Relaxed structures from a DFT study of the reaction O-AlCl2* + H → O-AlCl* + HCl (ligand's removal by a hydrogen atom; following O-H* + AlCl3 → O-AlCl2* + HCl; the grafted Al is bonded to one O and one OH of the surface) on α-cristobalite SiO2(101) with 4.9 single silanols per nm²

They can include metastable forms and reference structures, such as a clean host or a free molecule. Learned potentials proposed many of the starting structures, and made any amorphous part.

A slab (AlClH15O64Si32, net moment 1 μB), relaxed in r2SCAN+rVV10 with the first 40 atoms held:
113
Lattice="12.8567 0 0 -2.0524 12.6918 0 0 0 25" pbc="T T F"
H 7.08 2.814 6
H 3.353 5.987 6
H -0.375 9.16 6
H 8.755 12.333 6
H 1.73 0.184 6.474
H 10.859 3.357 6.474
H 7.132 6.53 6.474
H 3.405 9.703 6.474
O 5.86 1.102 7.332
O 2.133 4.275 7.332
O 11.262 7.448 7.332
O 7.535 10.621 7.332
Si 6.589 2.542 7.355
Si 2.862 5.715 7.355
Si -0.866 8.888 7.355
Si 8.264 12.061 7.355
Si 2.254 0.294 7.843
O 9.266 0.518 7.774
Si 11.383 3.467 7.843
O 5.539 3.691 7.774
Si 7.656 6.64 7.843
O 1.812 6.864 7.774
Si 3.929 9.813 7.843
O 10.942 10.037 7.774
O 0 2.816 7.898
O 9.129 5.989 7.898
O 5.402 9.162 7.898
O 1.675 12.335 7.898
Si 5.232 0.017 8.345
O 2.383 1.84 8.29
Si 1.505 3.19 8.345
O 11.512 5.013 8.29
Si 10.634 6.363 8.345
O 7.785 8.186 8.29
Si 6.907 9.536 8.345
O 4.058 11.358 8.29
O 7.806 2.577 8.414
O 4.078 5.75 8.414
O 0.351 8.923 8.414
O 9.48 12.096 8.414
Si 9.106 1.719 8.853
O 10.407 2.674 8.866
Si 5.378 4.894 8.854
O 6.68 5.849 8.862
Si 1.65 8.063 8.851
O 2.952 9.021 8.863
Si 10.782 11.237 8.855
O -0.777 12.197 8.862
O 5.225 0.677 9.818
O 1.519 3.828 9.826
O 10.649 7.006 9.823
O 6.925 10.188 9.822
O 1.457 7.46 10.335
O 8.917 1.14 10.355
O 5.201 4.328 10.356
O 10.609 10.655 10.352
O 5.472 8.518 11.226
O 1.714 11.724 11.247
Si 4.534 0.449 11.255
O 0.056 2.191 11.263
Si 0.844 3.607 11.27
O 9.201 5.354 11.255
Si 9.982 6.774 11.269
Si 6.265 9.924 11.263
O 3.552 1.667 11.63
O -0.168 4.823 11.593
O 8.966 7.985 11.6
O 5.233 11.128 11.613
Si 9.409 1.36 11.885
Si 5.674 4.549 11.892
Si 1.94 7.702 11.863
Si 11.091 10.872 11.888
O 10.87 0.744 12.146
O 7.14 3.93 12.149
O 3.411 7.083 12.108
O 2.072 9.273 12.177
O -0.302 10.26 12.157
O -1.657 12.444 12.237
O 9.507 2.921 12.259
O 5.799 6.115 12.267
O 5.742 0.477 12.351
Si 12.421 1.124 12.389
O 2 3.64 12.401
Si 8.687 4.308 12.39
O 11.143 6.806 12.394
Si 4.947 7.481 12.369
O 7.419 9.967 12.392
Si 1.252 10.651 12.396
Si -0.388 5.947 12.744
Si 5.005 12.313 12.668
O 8.346 0.561 12.834
Si 3.33 2.8 12.777
O 4.614 3.78 12.838
O 0.887 6.936 12.826
Si 8.748 9.109 12.75
O 10.019 10.104 12.829
O 5.151 8.195 13.818
O 1.603 11.267 13.822
O -0.216 1.774 13.863
O 8.923 4.969 13.857
O 4.551 11.606 14.13
H 0.68 1.718 14.222
O 2.98 2.141 14.217
H 9.829 4.93 14.194
O -0.748 5.239 14.165
H 6.023 8.098 14.222
O 8.394 8.409 14.174
H -0.259 4.452 14.421
H 8.847 7.594 14.408
H 4.993 10.791 14.421
H 3.623 1.546 14.644
Al 2.773 11.775 14.981
Cl 3.157 10.37 16.527

A slab (AlClH15O64Si32, net moment 1 μB), relaxed in r2SCAN+rVV10 with the first 40 atoms held:
113
Lattice="12.8567 0 0 -2.0524 12.6918 0 0 0 25" pbc="T T F"
H 7.08 2.814 6
H 3.353 5.987 6
H -0.375 9.16 6
H 8.755 12.333 6
H 1.73 0.184 6.474
H 10.859 3.357 6.474
H 7.132 6.53 6.474
H 3.405 9.703 6.474
O 5.86 1.102 7.332
O 2.133 4.275 7.332
O 11.262 7.448 7.332
O 7.535 10.621 7.332
Si 6.589 2.542 7.355
Si 2.862 5.715 7.355
Si -0.866 8.888 7.355
Si 8.264 12.061 7.355
Si 2.254 0.294 7.843
O 9.266 0.518 7.774
Si 11.383 3.467 7.843
O 5.539 3.691 7.774
Si 7.656 6.64 7.843
O 1.812 6.864 7.774
Si 3.929 9.813 7.843
O 10.942 10.037 7.774
O 0 2.816 7.898
O 9.129 5.989 7.898
O 5.402 9.162 7.898
O 1.675 12.335 7.898
Si 5.232 0.017 8.345
O 2.383 1.84 8.29
Si 1.505 3.19 8.345
O 11.512 5.013 8.29
Si 10.634 6.363 8.345
O 7.785 8.186 8.29
Si 6.907 9.536 8.345
O 4.058 11.358 8.29
O 7.806 2.577 8.414
O 4.078 5.75 8.414
O 0.351 8.923 8.414
O 9.48 12.096 8.414
Si 1.644 8.062 8.846
Si 9.106 1.719 8.857
O 10.408 2.674 8.865
Si 5.377 4.895 8.858
O 6.681 5.848 8.864
O 2.953 9.013 8.866
Si 10.784 11.237 8.856
O -0.776 12.2 8.86
O 5.227 0.658 9.83
O 1.524 3.847 9.812
O 10.644 7.007 9.822
O 6.967 10.155 9.832
O 1.396 7.456 10.319
O 8.919 1.158 10.368
O 5.184 4.366 10.375
O 10.632 10.66 10.355
O 0.06 2.182 11.218
Si 0.841 3.601 11.246
O 9.202 5.344 11.249
O 5.468 8.516 11.246
Si 4.551 0.42 11.276
Si 9.981 6.768 11.269
Si 6.303 9.903 11.27
O 1.725 11.696 11.26
O -0.187 4.802 11.574
O 8.962 7.973 11.611
O 5.281 11.129 11.557
O 3.572 1.64 11.654
Si 1.897 7.667 11.84
Si 9.399 1.368 11.905
Si 5.641 4.563 11.919
Si -1.761 10.888 11.896
O 3.37 7.02 12.007
O 10.871 0.776 12.16
O 7.116 3.962 12.152
O 2.053 9.229 12.188
O -0.301 10.277 12.196
O -1.656 12.463 12.239
O 9.469 2.927 12.304
Si 4.874 7.484 12.342
O 5.756 0.419 12.376
Si 12.428 1.146 12.374
O 2.001 3.635 12.366
Si 8.664 4.325 12.397
O 5.739 6.123 12.358
O 11.145 6.789 12.389
O 7.42 9.914 12.431
Si 1.264 10.629 12.413
Si -0.405 5.907 12.741
Si 5.03 12.265 12.662
O 8.351 0.539 12.845
Si 3.311 2.784 12.782
O 0.877 6.893 12.83
Si 8.782 9.087 12.785
O 10.007 10.138 12.82
O 4.596 3.767 12.857
O 4.985 8.319 13.749
O -0.182 1.84 13.826
O 1.671 11.235 13.834
O 8.873 5.029 13.85
O -0.753 5.17 14.148
H 5.06 10.507 14.102
O 4.649 11.392 14.066
H 0.722 1.791 14.17
O 2.895 2.151 14.209
H 9.776 5.03 14.198
O 8.643 8.386 14.231
H -0.391 4.289 14.297
H 8.547 7.429 14.263
H 4.746 7.878 14.568
H 3.536 1.637 14.732
Al 2.922 11.319 15.024
Cl 5.023 0.599 15.908
